Relaxed structures from a DFT study of Pt on Si's site at the Frank partial of interstitial type in Si (Fd-3m)

They can include metastable forms and reference structures, such as a clean host or a free molecule. Learned potentials proposed many of the starting structures, and made any amorphous part.

The defect in the dipole's cell (PtSi623, charge -1, net moment 1 μB), relaxed in r2SCAN:
624
Lattice="20.0514 -20.3168 -0.0005 20.2121 20.3168 -0.0013 0 0 15.3992" pbc="T T T"
Si 25.355 -12.397 0.018
Si 18.651 -9.757 0.02
Si 14.119 -9.16 0.009
Si 20.9 -9.009 0.036
Si 14.138 -6.769 0.044
Si 25.573 6.787 0.035
Si 18.797 9.021 0.035
Si 25.583 9.18 0
Si 21.046 9.77 0.015
Si 14.326 12.407 0.017
Si 25.372 -10.054 0.051
Si 27.657 -9.526 0.092
Si 27.655 -7.146 0.101
Si 20.932 -6.656 0.071
Si 29.915 -6.552 0.104
Si 23.213 -5.968 0.086
Si 16.373 -5.896 0.065
Si 29.94 -4.158 0.124
Si 23.273 -3.588 0.119
Si 16.39 -3.516 0.112
Si 25.571 -2.895 0.13
Si 11.801 -2.812 0.119
Si 18.671 -2.737 0.118
Si 21.053 2.748 0.114
Si 27.923 2.856 0.105
Si 23.333 3.526 0.1
Si 16.457 3.603 0.131
Si 23.339 5.909 0.057
Si 16.497 5.98 0.092
Si 9.777 6.558 0.125
Si 18.777 6.669 0.071
Si 12.041 7.141 0.111
Si 12.036 9.523 0.091
Si 14.318 10.061 0.053
Si 25.685 -0.471 0.206
Si 18.729 -0.365 0.179
Si 21.011 0.375 0.172
Si 14.169 2.893 0.161
Si 9.757 4.162 0.173
Si 27.998 0.364 0.305
Si 14.18 0.472 0.274
Si 11.916 -0.296 0.425
Si 8.291 -1.338 1.475
Si 31.466 1.4 1.503
Si 6.003 -1.136 1.602
Si 33.693 -1.101 1.677
Si 5.945 1.125 1.659
Si 33.722 1.165 1.688
Si 3.834 1.953 1.746
Si 37.789 1.979 1.749
Si 22.069 18.351 1.739
Si 19.726 -19.146 1.762
Si 17.552 -15.995 1.85
Si 6.382 -4.765 1.843
Si 8.501 -3.633 1.842
Si 35.803 -1.941 1.757
Si 22.122 16.009 1.839
Si 19.919 19.158 1.761
Si 24.113 -16.064 1.874
Si 19.748 -15.205 1.864
Si 26.441 -13.255 1.942
Si 13.093 -13.188 1.881
Si 19.752 -12.873 1.903
Si 15.271 -12.218 1.898
Si 21.987 -12.145 1.92
Si 15.28 -9.864 1.93
Si 10.811 -9.568 1.897
Si 17.507 -9.011 1.948
Si 10.857 -7.19 1.891
Si 33.315 -4.719 1.892
Si 35.613 -4.243 1.874
Si 31.219 3.678 1.877
Si 6.358 4.736 1.899
Si 33.315 4.81 1.861
Si 28.846 7.223 1.894
Si 22.197 9.03 1.942
Si 28.889 9.6 1.896
Si 24.425 9.889 1.922
Si 17.699 12.157 1.918
Si 24.429 12.247 1.887
Si 19.934 12.884 1.898
Si 26.612 13.226 1.868
Si 13.244 13.271 1.942
Si 19.927 15.216 1.857
Si 28.74 -10.444 2.02
Si 22.013 -9.809 1.958
Si 24.288 -9.182 1.977
Si 30.996 -7.491 2.017
Si 24.317 -6.817 2.008
Si 17.527 -6.65 1.985
Si 26.598 -6.2 2.028
Si 12.98 -6.029 1.972
Si 19.791 -5.877 1.999
Si 12.971 -3.593 2.034
Si 19.831 -3.513 2.035
Si 22.124 -2.784 2.044
Si 15.233 -2.735 2.044
Si 24.498 2.746 2.027
Si 19.894 3.528 2.035
Si 26.748 3.622 2.019
Si 19.922 5.892 1.998
Si 26.73 6.056 1.967
Si 13.108 6.205 2.039
Si 22.185 6.667 1.978
Si 15.389 6.827 2.014
Si 8.693 7.493 2.035
Si 15.407 9.192 1.979
Si 17.683 9.82 1.957
Si 10.953 10.445 2.017
Si 26.653 -3.792 2.054
Si 28.931 -3.139 2.09
Si 22.189 -0.408 2.083
Si 24.483 0.344 2.1
Si 17.583 0.421 2.111
Si 17.605 2.798 2.057
Si 10.792 3.154 2.133
Si 13.072 3.798 2.076
Si 15.314 -0.34 2.17
Si 28.933 -0.697 2.354
Si 10.873 0.716 2.426
Si 8.818 -0.069 3.338
Si 30.928 0.139 3.369
Si 5.022 -1.926 3.55
Si 32.552 -1.563 3.631
Si 7.142 1.594 3.582
Si 34.688 1.953 3.615
Si 20.744 -18.344 3.692
Si 2.865 -1.159 3.656
Si 36.819 -1.142 3.68
Si 2.832 1.154 3.671
Si 36.828 1.172 3.689
Si 18.907 18.355 3.692
Si 20.825 -16.002 3.784
Si 23.043 -15.265 3.802
Si 16.468 -15.221 3.784
Si 23.077 -12.951 3.842
Si 16.435 -12.9 3.819
Si 18.646 -12.095 3.833
Si 11.957 -10.225 3.824
Si 9.707 -6.537 3.806
Si 5.176 -4.215 3.759
Si 9.725 -4.147 3.79
Si 32.253 -3.855 3.821
Si 7.442 3.878 3.821
Si 29.977 4.189 3.801
Si 34.515 4.243 3.776
Si 29.989 6.571 3.814
Si 32.125 7.73 3.806
Si 27.74 10.256 3.82
Si 21.047 12.112 3.826
Si 27.782 12.619 3.799
Si 23.26 12.921 3.809
Si 16.609 12.961 3.841
Si 23.22 15.243 3.769
Si 16.635 15.275 3.8
Si 18.852 16.012 3.78
Si 25.357 -12.394 3.867
Si 25.374 -10.05 3.9
Si 18.653 -9.754 3.869
Si 27.659 -9.521 3.941
Si 14.119 -9.16 3.858
Si 20.902 -9.007 3.886
Si 14.138 -6.768 3.893
Si 20.93 -6.656 3.92
Si 23.21 -5.968 3.935
Si 16.374 -5.896 3.914
Si 23.332 3.525 3.945
Si 23.337 5.909 3.905
Si 16.498 5.98 3.941
Si 18.777 6.669 3.92
Si 25.568 6.792 3.886
Si 18.798 9.021 3.884
Si 25.581 9.184 3.852
Si 12.036 9.523 3.939
Si 21.047 9.77 3.864
Si 14.32 10.058 3.903
Si 14.33 12.402 3.865
Si 27.659 -7.138 3.951
Si 29.922 -6.553 3.958
Si 29.942 -4.155 3.991
Si 23.262 -3.591 3.968
Si 16.391 -3.516 3.961
Si 25.551 -2.883 3.984
Si 11.8 -2.812 3.969
Si 18.673 -2.736 3.964
Si 18.737 -0.365 4.02
Si 21.024 0.375 4.004
Si 21.052 2.749 3.961
Si 27.916 2.838 3.951
Si 14.169 2.892 4.009
Si 16.457 3.603 3.979
Si 9.756 4.161 4.023
Si 9.776 6.557 3.975
Si 12.041 7.141 3.96
Si 25.567 -0.459 4.079
Si 14.179 0.471 4.121
Si 27.834 0.314 4.2
Si 11.916 -0.296 4.273
Si 8.287 -1.339 5.326
Si 31.397 1.366 5.368
Si 5.997 -1.137 5.455
Si 5.938 1.125 5.513
Si 33.684 1.159 5.502
Si 19.751 -19.148 5.626
Si 35.843 -1.942 5.619
Si 33.739 -1.103 5.565
Si 3.825 1.952 5.603
Si 37.823 1.982 5.62
Si 22.071 18.349 5.592
Si 19.922 19.158 5.616
Si 24.111 -16.065 5.725
Si 17.56 -15.993 5.703
Si 19.753 -15.203 5.716
Si 13.082 -13.2 5.729
Si 15.265 -12.227 5.747
Si 10.81 -9.568 5.747
Si 10.856 -7.19 5.741
Si 6.38 -4.765 5.695
Si 33.327 -4.728 5.746
Si 35.621 -4.243 5.725
Si 8.5 -3.633 5.693
Si 31.193 3.664 5.705
Si 6.357 4.736 5.749
Si 33.31 4.792 5.708
Si 28.841 7.224 5.745
Si 28.887 9.601 5.746
Si 24.427 12.249 5.739
Si 19.935 12.884 5.748
Si 26.611 13.227 5.72
Si 19.929 15.216 5.709
Si 22.123 16.008 5.689
Si 26.44 -13.255 5.791
Si 19.754 -12.871 5.754
Si 21.989 -12.145 5.771
Si 15.275 -9.87 5.78
Si 22.012 -9.809 5.808
Si 24.288 -9.183 5.827
Si 17.503 -9.016 5.797
Si 17.523 -6.654 5.835
Si 12.979 -6.029 5.822
Si 19.786 -5.881 5.848
Si 19.921 5.892 5.847
Si 26.724 6.049 5.814
Si 22.184 6.667 5.827
Si 22.196 9.03 5.792
Si 15.409 9.19 5.829
Si 17.684 9.819 5.807
Si 24.423 9.892 5.774
Si 17.7 12.155 5.769
Si 13.25 13.262 5.791
Si 28.74 -10.444 5.869
Si 31 -7.494 5.869
Si 24.312 -6.819 5.857
Si 26.592 -6.201 5.877
Si 26.633 -3.792 5.904
Si 12.971 -3.593 5.883
Si 19.823 -3.517 5.885
Si 28.911 -3.147 5.948
Si 22.113 -2.787 5.895
Si 15.233 -2.735 5.893
Si 22.147 -0.41 5.944
Si 24.482 2.748 5.88
Si 17.603 2.798 5.905
Si 19.893 3.527 5.883
Si 26.74 3.61 5.866
Si 13.073 3.797 5.925
Si 13.11 6.204 5.887
Si 15.39 6.825 5.864
Si 8.693 7.493 5.884
Si 10.955 10.442 5.867
Si 15.315 -0.34 6.015
Si 24.417 0.349 5.978
Si 17.585 0.421 5.954
Si 10.793 3.153 5.982
Si 28.836 -0.704 6.218
Si 10.877 0.715 6.275
Si 8.822 -0.069 7.186
Si 30.857 0.083 7.211
Si 5.016 -1.925 7.404
Si 7.147 1.594 7.428
Si 34.648 1.946 7.45
Si 32.527 -1.579 7.475
Si 2.857 -1.16 7.513
Si 36.829 -1.141 7.549
Si 2.828 1.153 7.534
Si 36.8 1.173 7.528
Si 20.741 -18.346 7.564
Si 20.824 -16.003 7.638
Si 16.464 -15.227 7.634
Si 5.175 -4.214 7.61
Si 9.726 -4.148 7.64
Si 29.967 4.174 7.647
Si 34.507 4.237 7.627
Si 27.783 12.617 7.65
Si 23.219 15.244 7.622
Si 18.852 16.013 7.632
Si 18.914 18.356 7.553
Si 23.042 -15.266 7.653
Si 23.075 -12.953 7.693
Si 16.429 -12.905 7.669
Si 25.355 -12.396 7.717
Si 18.642 -12.099 7.682
Si 11.955 -10.229 7.674
Si 18.649 -9.759 7.719
Si 14.116 -9.163 7.708
Si 20.898 -9.011 7.735
Si 14.136 -6.771 7.743
Si 9.707 -6.538 7.656
Si 32.247 -3.871 7.669
Si 7.442 3.879 7.67
Si 29.987 6.563 7.66
Si 25.567 6.788 7.736
Si 32.122 7.724 7.656
Si 18.797 9.02 7.735
Si 25.581 9.181 7.701
Si 21.046 9.77 7.715
Si 27.741 10.253 7.673
Si 21.046 12.112 7.678
Si 14.332 12.401 7.718
Si 23.258 12.923 7.66
Si 16.611 12.96 7.693
Si 16.636 15.275 7.654
Si 25.372 -10.053 7.75
Si 27.657 -9.525 7.79
Si 27.654 -7.143 7.799
Si 20.925 -6.66 7.77
Si 29.918 -6.562 7.807
Si 23.203 -5.973 7.785
Si 16.371 -5.898 7.764
Si 29.935 -4.165 7.841
Si 23.249 -3.597 7.818
Si 16.387 -3.518 7.811
Si 25.534 -2.889 7.837
Si 11.802 -2.812 7.819
Si 18.666 -2.739 7.815
Si 21.043 2.749 7.812
Si 27.899 2.826 7.803
Si 23.322 3.528 7.799
Si 16.458 3.602 7.83
Si 23.333 5.91 7.757
Si 16.498 5.979 7.792
Si 9.777 6.556 7.824
Si 18.778 6.668 7.771
Si 12.042 7.137 7.808
Si 12.038 9.517 7.787
Si 14.321 10.056 7.752
Si 25.526 -0.465 7.936
Si 18.718 -0.366 7.873
Si 20.993 0.375 7.862
Si 14.17 2.892 7.859
Si 9.757 4.16 7.872
Si 14.184 0.471 7.971
Si 11.92 -0.296 8.123
Si 27.785 0.3 8.065
Si 8.292 -1.339 9.174
Si 31.369 1.355 9.198
Si 6.004 -1.136 9.302
Si 33.654 1.155 9.346
Si 33.701 -1.106 9.421
Si 5.95 1.125 9.362
Si 19.708 -19.147 9.484
Si 6.382 -4.765 9.544
Si 8.502 -3.633 9.542
Si 35.813 -1.939 9.472
Si 3.84 1.953 9.451
Si 37.764 1.974 9.485
Si 31.186 3.653 9.549
Si 22.12 16.009 9.542
Si 22.06 18.352 9.452
Si 19.907 19.158 9.484
Si 24.114 -16.064 9.575
Si 17.548 -15.999 9.557
Si 19.745 -15.208 9.567
Si 26.44 -13.257 9.641
Si 13.078 -13.206 9.58
Si 19.747 -12.877 9.604
Si 15.26 -12.231 9.597
Si 21.983 -12.15 9.621
Si 15.272 -9.874 9.63
Si 10.81 -9.573 9.598
Si 17.5 -9.019 9.647
Si 10.856 -7.194 9.591
Si 33.321 -4.73 9.6
Si 35.615 -4.243 9.575
Si 6.359 4.736 9.598
Si 33.303 4.785 9.559
Si 28.845 7.209 9.598
Si 22.196 9.03 9.643
Si 28.889 9.59 9.596
Si 24.423 9.89 9.623
Si 17.698 12.156 9.622
Si 24.428 12.248 9.588
Si 19.933 12.885 9.6
Si 26.611 13.227 9.569
Si 13.247 13.26 9.642
Si 19.926 15.217 9.562
Si 28.739 -10.448 9.718
Si 22.007 -9.814 9.657
Si 24.283 -9.189 9.677
Si 31 -7.509 9.713
Si 24.306 -6.826 9.707
Si 17.52 -6.658 9.685
Si 26.586 -6.211 9.726
Si 12.979 -6.031 9.672
Si 19.781 -5.885 9.699
Si 12.971 -3.594 9.734
Si 19.816 -3.521 9.736
Si 22.103 -2.792 9.746
Si 15.233 -2.736 9.745
Si 24.472 2.743 9.73
Si 19.893 3.527 9.737
Si 26.732 3.604 9.722
Si 19.921 5.891 9.699
Si 26.722 6.043 9.664
Si 13.109 6.204 9.738
Si 22.184 6.666 9.68
Si 15.39 6.826 9.714
Si 8.693 7.491 9.733
Si 15.408 9.191 9.681
Si 17.683 9.82 9.658
Si 10.956 10.433 9.713
Si 26.624 -3.804 9.751
Si 28.901 -3.16 9.792
Si 22.123 -0.415 9.794
Si 24.381 0.345 9.829
Si 17.584 0.421 9.813
Si 17.603 2.797 9.758
Si 10.793 3.153 9.832
Si 13.073 3.797 9.775
Si 15.314 -0.341 9.87
Si 28.817 -0.717 10.047
Si 10.878 0.715 10.124
Si 8.825 -0.07 11.036
Si 30.814 0.107 11.067
Si 5.026 -1.926 11.25
Si 32.481 -1.569 11.336
Si 7.151 1.594 11.28
Si 34.549 1.922 11.341
Si 20.747 -18.346 11.397
Si 2.87 -1.159 11.359
Si 36.776 -1.144 11.418
Si 2.835 1.153 11.373
Si 36.726 1.17 11.398
Si 18.875 18.36 11.412
Si 20.824 -16.004 11.486
Si 23.041 -15.267 11.502
Si 16.449 -15.236 11.485
Si 23.074 -12.955 11.542
Si 16.42 -12.912 11.52
Si 18.634 -12.105 11.533
Si 11.956 -10.233 11.524
Si 9.707 -6.538 11.505
Si 5.177 -4.215 11.459
Si 9.727 -4.148 11.489
Si 32.236 -3.868 11.518
Si 7.444 3.879 11.52
Si 29.969 4.148 11.502
Si 34.489 4.223 11.483
Si 29.993 6.545 11.514
Si 32.121 7.719 11.508
Si 25.581 9.181 11.55
Si 27.742 10.252 11.52
Si 21.047 12.112 11.527
Si 27.784 12.616 11.497
Si 23.259 12.921 11.509
Si 16.605 12.964 11.544
Si 23.22 15.243 11.47
Si 16.63 15.279 11.507
Si 18.845 16.015 11.483
Si 25.353 -12.4 11.566
Si 25.369 -10.058 11.599
Si 18.645 -9.764 11.569
Si 27.653 -9.533 11.638
Si 14.117 -9.164 11.558
Si 20.893 -9.017 11.585
Si 27.65 -7.155 11.647
Si 14.137 -6.772 11.594
Si 20.92 -6.666 11.62
Si 29.917 -6.586 11.645
Si 23.197 -5.982 11.635
Si 16.372 -5.898 11.615
Si 27.896 2.807 11.65
Si 23.336 5.909 11.609
Si 16.497 5.98 11.642
Si 18.777 6.668 11.621
Si 25.569 6.789 11.586
Si 18.798 9.02 11.585
Si 12.037 9.521 11.64
Si 21.046 9.77 11.565
Si 14.319 10.059 11.603
Si 14.327 12.404 11.572
Si 29.93 -4.202 11.67
Si 23.242 -3.607 11.667
Si 16.389 -3.518 11.663
Si 25.525 -2.908 11.685
Si 11.802 -2.812 11.669
Si 18.669 -2.738 11.669
Si 18.728 -0.366 11.732
Si 21.009 0.375 11.728
Si 21.048 2.748 11.666
Si 14.17 2.893 11.71
Si 23.328 3.526 11.655
Si 16.457 3.603 11.681
Si 9.758 4.161 11.722
Si 9.777 6.557 11.674
Si 12.042 7.139 11.66
Si 25.496 -0.488 11.767
Si 14.181 0.472 11.823
Si 27.735 0.27 11.874
Si 11.918 -0.296 11.974
Si 8.294 -1.339 13.024
Si 6.005 -1.136 13.152
Si 5.947 1.125 13.21
Si 33.51 1.142 13.242
Si 31.181 1.254 13.181
Si 19.727 -19.148 13.314
Si 35.737 -1.927 13.343
Si 33.598 -1.117 13.322
Si 3.836 1.953 13.297
Si 37.789 1.975 13.304
Si 22.07 18.349 13.29
Si 19.921 19.157 13.316
Si 24.113 -16.064 13.424
Si 17.549 -15.999 13.402
Si 19.744 -15.208 13.414
Si 13.073 -13.214 13.433
Si 15.256 -12.233 13.448
Si 10.811 -9.57 13.446
Si 10.857 -7.192 13.44
Si 6.382 -4.766 13.393
Si 35.604 -4.238 13.426
Si 8.502 -3.634 13.392
Si 31.167 3.608 13.417
Si 6.359 4.736 13.448
Si 33.282 4.773 13.41
Si 28.85 7.214 13.444
Si 28.891 9.593 13.442
Si 24.429 12.247 13.437
Si 19.933 12.885 13.448
Si 26.612 13.225 13.418
Si 19.926 15.217 13.409
Si 22.121 16.007 13.389
Si 26.44 -13.256 13.491
Si 19.747 -12.878 13.453
Si 21.981 -12.152 13.47
Si 15.272 -9.875 13.48
Si 22.004 -9.819 13.507
Si 24.278 -9.197 13.527
Si 17.501 -9.018 13.498
Si 17.523 -6.656 13.536
Si 12.98 -6.029 13.521
Si 33.31 -4.715 13.458
Si 19.921 5.892 13.549
Si 26.731 6.048 13.51
Si 22.184 6.667 13.53
Si 22.196 9.03 13.492
Si 15.407 9.192 13.53
Si 17.683 9.82 13.507
Si 24.424 9.889 13.472
Si 17.698 12.156 13.469
Si 13.239 13.272 13.494
Si 28.739 -10.446 13.569
Si 30.994 -7.5 13.571
Si 24.299 -6.837 13.556
Si 26.576 -6.232 13.575
Si 19.786 -5.882 13.55
Si 26.616 -3.837 13.593
Si 12.971 -3.593 13.584
Si 19.826 -3.517 13.588
Si 28.885 -3.208 13.597
Si 22.117 -2.789 13.601
Si 15.233 -2.735 13.595
Si 24.492 2.742 13.583
Si 17.604 2.798 13.608
Si 19.893 3.527 13.588
Si 26.748 3.611 13.568
Si 13.073 3.798 13.626
Si 13.109 6.205 13.589
Si 15.389 6.827 13.564
Si 8.693 7.492 13.584
Si 10.953 10.44 13.567
Si 28.853 -0.802 13.716
Si 22.164 -0.412 13.661
Si 15.313 -0.34 13.72
Si 24.445 0.341 13.701
Si 17.582 0.421 13.664
Si 10.793 3.154 13.682
Si 10.877 0.716 13.975
Si 8.823 -0.069 14.886
Si 5.024 -1.926 15.099
Pt 30.514 0.126 15.104
Si 7.148 1.594 15.129
Si 34.61 1.934 15.134
Si 20.745 -18.345 15.241
Si 32.315 -1.478 15.231
Si 2.867 -1.16 15.205
Si 36.809 -1.142 15.235
Si 2.832 1.153 15.221
Si 36.771 1.172 15.211
Si 18.9 18.356 15.241
Si 20.824 -16.003 15.334
Si 16.453 -15.23 15.331
Si 5.176 -4.215 15.308
Si 9.726 -4.148 15.339
Si 34.497 4.229 15.323
Si 27.784 12.616 15.347
Si 23.22 15.243 15.319
Si 18.846 16.013 15.329
Si 23.042 -15.266 15.351
Si 23.075 -12.953 15.392
Si 16.427 -12.906 15.367
Si 18.64 -12.099 15.381
Si 11.958 -10.226 15.373
Si 9.708 -6.538 15.355
Si 32.251 -3.81 15.373
Si 7.443 3.879 15.37
Si 29.988 4.185 15.366
Si 29.998 6.567 15.364
Si 32.125 7.73 15.359
Si 27.743 10.251 15.368
Si 21.047 12.112 15.376
Si 23.26 12.921 15.358
Si 16.606 12.963 15.39
Si 16.629 15.277 15.35
